Relaxed crystal structures

K4Te3 (R-3m), relaxed in r2SCAN+rVV10:
{"group": "R-3m", "cell": {"a": 5.625, "c": 32.457}, "sites": [["K", "6c", 0, 0, 0.2044], ["K", "6c", 0, 0, 0.3794], ["Te", "3a", 0, 0, 0], ["Te", "6c", 0, 0, 0.0958]]}

K4Po3 (R-3m), relaxed in r2SCAN+rVV10:
{"group": "R-3m", "cell": {"a": 5.751, "c": 33.485}, "sites": [["K", "6c", 0, 0, 0.2044], ["K", "6c", 0, 0, 0.38], ["Po", "3a", 0, 0, 0], ["Po", "6c", 0, 0, 0.097]]}

K4Po2Te (R-3m), relaxed in r2SCAN+rVV10:
{"group": "R-3m", "cell": {"a": 5.704, "c": 33.309}, "sites": [["K", "6c", 0, 0, 0.2042], ["K", "6c", 0, 0, 0.3775], ["Te", "3a", 0, 0, 0], ["Po", "6c", 0, 0, 0.0957]]}

K4Pt3 (R-3m), relaxed in r2SCAN+rVV10:
{"group": "R-3m", "cell": {"a": 5.347, "c": 26.65}, "sites": [["K", "6c", 0, 0, 0.2105], ["K", "6c", 0, 0, 0.3774], ["Pt", "3a", 0, 0, 0], ["Pt", "6c", 0, 0, 0.0938]]}

K4HgSb2 (R-3m), relaxed in r2SCAN+rVV10:
{"group": "R-3m", "cell": {"a": 5.958, "c": 29.634}, "sites": [["K", "6c", 0, 0, 0.2075], ["K", "6c", 0, 0, 0.3846], ["Hg", "3a", 0, 0, 0], ["Sb", "6c", 0, 0, 0.0895]]}

K4Po3 (P63mc), relaxed in r2SCAN+rVV10:
{"group": "P6_3mc", "cell": {"a": 5.867, "c": 21.382}, "sites": [["Po", "2a", 0, 0, 0], ["Po", "2a", 0, 0, 0.1399], ["Po", "2b", "1/3", "2/3", 0.2869], ["K", "2b", "1/3", "2/3", 0.0951], ["K", "2b", "1/3", "2/3", 0.7188], ["K", "2a", 0, 0, 0.3303], ["K", "2b", "1/3", "2/3", 0.4525]]}

K4Po3 (P63/mmc), relaxed in r2SCAN+rVV10:
{"group": "P6_3/mmc", "cell": {"a": 5.732, "c": 22.481}, "sites": [["Po", "2c", "1/3", "2/3", 0.25], ["Po", "4f", "1/3", "2/3", 0.1044], ["K", "4e", 0, 0, 0.1717], ["K", "4f", "1/3", "2/3", 0.9444]]}
